Relaxed structures from a DFT study of these cases:
- Ag in place of one Ti atom 1.0 Å below the Si-terminated C54-TiSi2(111) surface; axes a < b < c
- Ag in place of one Ti atom 1.8 Å below the Si-terminated C54-TiSi2(111) surface; axes a < b < c
- Ag in place of one Ti atom 4.7 Å below the Si-terminated C54-TiSi2(111) surface; axes a < b < c

They can include metastable forms, forms that only their symmetry keeps from distorting, and reference structures, such as a clean host or a free molecule. Many lattices were held, and may come from another functional. Learned potentials proposed many of the starting structures, and made any amorphous part.

A slab (1 Ag, 36 Si and 17 Ti atoms), relaxed in rev-vdW-DF2 with the first 15 atoms held:
54
Lattice="7.6399 0 0 -3.5942 8.9087 0 0 0 24.4" pbc="T T F"
Si 1.923 2.756 5.5
Si -1.822 5.725 5.5
Si 2.073 8.695 5.5
Si 4.988 2.775 6.434
Si 1.243 5.744 6.434
Si -2.502 8.714 6.434
Ti 3.425 0.784 6.756
Ti -0.319 3.754 6.756
Ti 3.576 6.724 6.756
Ti 6.49 0.804 7.689
Ti 2.746 3.773 7.689
Ti -0.999 6.743 7.689
Si 1.183 1.783 8.011
Si 5.079 4.752 8.011
Si 1.334 7.722 8.011
Si 4.261 1.833 8.929
Si 0.518 4.796 8.92
Si 4.408 7.774 8.929
Si -1.103 2.862 9.207
Si 2.787 5.833 9.202
Si -0.946 8.806 9.218
Si 1.951 2.855 10.135
Si -1.797 5.828 10.135
Si 2.097 8.797 10.14
Ti 0.394 0.866 10.525
Ti 4.28 3.847 10.496
Ti 0.537 6.796 10.5
Ti -0.309 3.887 11.406
Ti 3.583 6.838 11.41
Ti 3.449 0.894 11.454
Si 5.806 1.828 11.733
Si 2.034 4.813 11.709
Si -1.732 7.796 11.705
Si 1.265 1.988 12.624
Si 5.12 4.921 12.683
Si 1.413 7.819 12.7
Si 3.639 8.895 12.939
Si 3.522 2.929 13.006
Si -0.222 5.892 13.005
Si -1.14 3.116 13.675
Si 2.84 5.927 13.741
Si -0.789 8.766 13.757
Ti 5.029 0.997 14.307
Ti 1.278 3.948 14.338
Ti -2.454 6.893 14.397
Ti 4.419 4.035 15.113
Ti 0.706 6.95 15.133
Ag 0.645 1.06 15.237
Si 3.022 8.066 15.39
Si 2.937 2.156 15.607
Si -0.877 5.094 15.563
Si -1.06 2.769 16.013
Si 2.883 5.801 16.121
Si -0.628 8.818 16.181

A slab (1 Ag, 36 Si and 17 Ti atoms), relaxed in rev-vdW-DF2 with the first 15 atoms held:
54
Lattice="7.6399 0 0 -3.5942 8.9087 0 0 0 24.4" pbc="T T F"
Si 1.923 2.756 5.5
Si -1.822 5.725 5.5
Si 2.073 8.695 5.5
Si 4.988 2.775 6.434
Si 1.243 5.744 6.434
Si -2.502 8.714 6.434
Ti 3.425 0.784 6.756
Ti -0.319 3.754 6.756
Ti 3.576 6.724 6.756
Ti 6.49 0.804 7.689
Ti 2.746 3.773 7.689
Ti -0.999 6.743 7.689
Si 1.183 1.783 8.011
Si 5.079 4.752 8.011
Si 1.334 7.722 8.011
Si 4.261 1.832 8.926
Si 0.518 4.795 8.92
Si 4.407 7.777 8.928
Si -1.102 2.859 9.209
Si 2.79 5.834 9.207
Si -0.946 8.805 9.217
Si 1.945 2.843 10.148
Si -1.797 5.827 10.135
Si 2.101 8.795 10.142
Ti 0.393 0.86 10.534
Ti 4.279 3.849 10.488
Ti 0.539 6.798 10.496
Ti 3.438 0.898 11.447
Ti -0.311 3.882 11.409
Ti 3.584 6.855 11.415
Si 5.789 1.828 11.713
Si 2.027 4.821 11.691
Si -1.714 7.774 11.696
Si 1.248 1.939 12.716
Si 5.153 4.895 12.689
Si 1.402 7.854 12.688
Si 3.519 2.967 12.965
Si -0.216 5.91 12.999
Si 3.713 8.887 13.082
Si -1.096 3.013 13.688
Si 2.837 5.91 13.701
Si -0.921 8.857 13.752
Ti 4.958 0.993 14.292
Ti 1.268 3.954 14.356
Ti -2.468 6.905 14.376
Ti 4.426 4.039 15.1
Ti 0.727 6.981 15.119
Si 2.851 2.146 15.445
Si 3.087 8.262 15.401
Si -0.89 5.139 15.534
Si -1.098 2.802 16.033
Si 2.96 5.943 16.059
Si -0.637 8.796 16.164
Ag 0.68 1.099 16.277

A slab (1 Ag, 36 Si and 17 Ti atoms), relaxed in rev-vdW-DF2 with the first 15 atoms held:
54
Lattice="7.6399 0 0 -3.5942 8.9087 0 0 0 24.4" pbc="T T F"
Si 1.923 2.756 5.5
Si -1.822 5.725 5.5
Si 2.073 8.695 5.5
Si 4.988 2.775 6.434
Si 1.243 5.744 6.434
Si -2.502 8.714 6.434
Ti 3.425 0.784 6.756
Ti -0.319 3.754 6.756
Ti 3.576 6.724 6.756
Ti 6.49 0.804 7.689
Ti 2.746 3.773 7.689
Ti -0.999 6.743 7.689
Si 1.183 1.783 8.011
Si 5.079 4.752 8.011
Si 1.334 7.722 8.011
Si 4.255 1.834 8.927
Si 0.508 4.797 8.934
Si 4.415 7.763 8.928
Si -1.103 2.859 9.221
Si 2.788 5.829 9.215
Si -0.95 8.791 9.21
Si 1.946 2.866 10.139
Si -1.802 5.836 10.147
Si 2.102 8.788 10.133
Ti 0.403 0.863 10.509
Ti 4.288 3.839 10.516
Ti 0.544 6.805 10.517
Ti 3.432 0.911 11.394
Ti -0.316 3.869 11.442
Ti 3.57 6.867 11.415
Si 5.785 1.829 11.678
Si 2.046 4.804 11.744
Si -1.722 7.783 11.753
Si 1.279 1.921 12.714
Si 5.167 4.868 12.722
Si 1.367 7.956 12.743
Si 7.297 0.003 12.974
Si 3.529 2.955 12.996
Si -0.205 5.922 12.987
Si -0.801 8.888 13.74
Si -1.093 2.845 13.774
Si 2.847 5.948 13.752
Ti 1.277 3.949 14.337
Ti -2.454 6.909 14.319
Ti 0.524 1.024 15.152
Ti 4.45 3.986 15.17
Ti 0.677 7.012 15.153
Si 3.008 7.976 15.424
Si 2.783 2.138 15.544
Si -0.927 5.172 15.496
Ag 5.075 1.038 15.9
Si 2.753 5.634 16.112
Si -1.036 8.666 16.123
Si -0.841 2.934 16.17

A slab (1 Ag, 36 Si and 17 Ti atoms), relaxed in rev-vdW-DF2 with the first 15 atoms held:
54
Lattice="7.6399 0 0 -3.5942 8.9087 0 0 0 24.4" pbc="T T F"
Si 1.923 2.756 5.5
Si -1.822 5.725 5.5
Si 2.073 8.695 5.5
Si 4.988 2.775 6.434
Si 1.243 5.744 6.434
Si -2.502 8.714 6.434
Ti 3.425 0.784 6.756
Ti -0.319 3.754 6.756
Ti 3.576 6.724 6.756
Ti 6.49 0.804 7.689
Ti 2.746 3.773 7.689
Ti -0.999 6.743 7.689
Si 1.183 1.783 8.011
Si 5.079 4.752 8.011
Si 1.334 7.722 8.011
Si 4.307 1.908 8.823
Si 0.514 4.818 8.919
Si 4.426 7.744 8.943
Si -1.008 8.825 9.11
Si -1.077 2.853 9.234
Si 2.807 5.818 9.225
Si 1.873 2.97 10.087
Si -1.791 5.842 10.136
Si 2.203 8.729 10.103
Ti 0.389 0.88 10.504
Ti 4.293 3.837 10.532
Ti 0.567 6.798 10.546
Ag 3.455 0.908 11.339
Ti -0.286 3.913 11.423
Ti 3.632 6.832 11.428
Si 5.89 1.825 11.786
Si 2.077 4.795 11.768
Si -1.659 7.698 11.819
Si 1.162 1.964 12.728
Si 5.208 4.889 12.732
Si 1.516 7.753 12.799
Si 3.538 3.041 12.99
Si -0.181 5.927 13.024
Si 3.715 8.874 12.982
Si -1.011 3.029 13.771
Si 2.933 5.907 13.788
Si -0.782 8.875 13.913
Ti 5.148 0.974 14.401
Ti 1.376 3.914 14.4
Ti -2.371 6.926 14.36
Ti 0.566 0.994 15.134
Ti 4.468 3.979 15.155
Ti 0.703 6.966 15.191
Si 2.908 2.006 15.433
Si 3.044 8.008 15.522
Si -0.869 5.082 15.557
Si -0.99 2.734 16.114
Si 2.844 5.674 16.147
Si -0.975 8.589 16.286
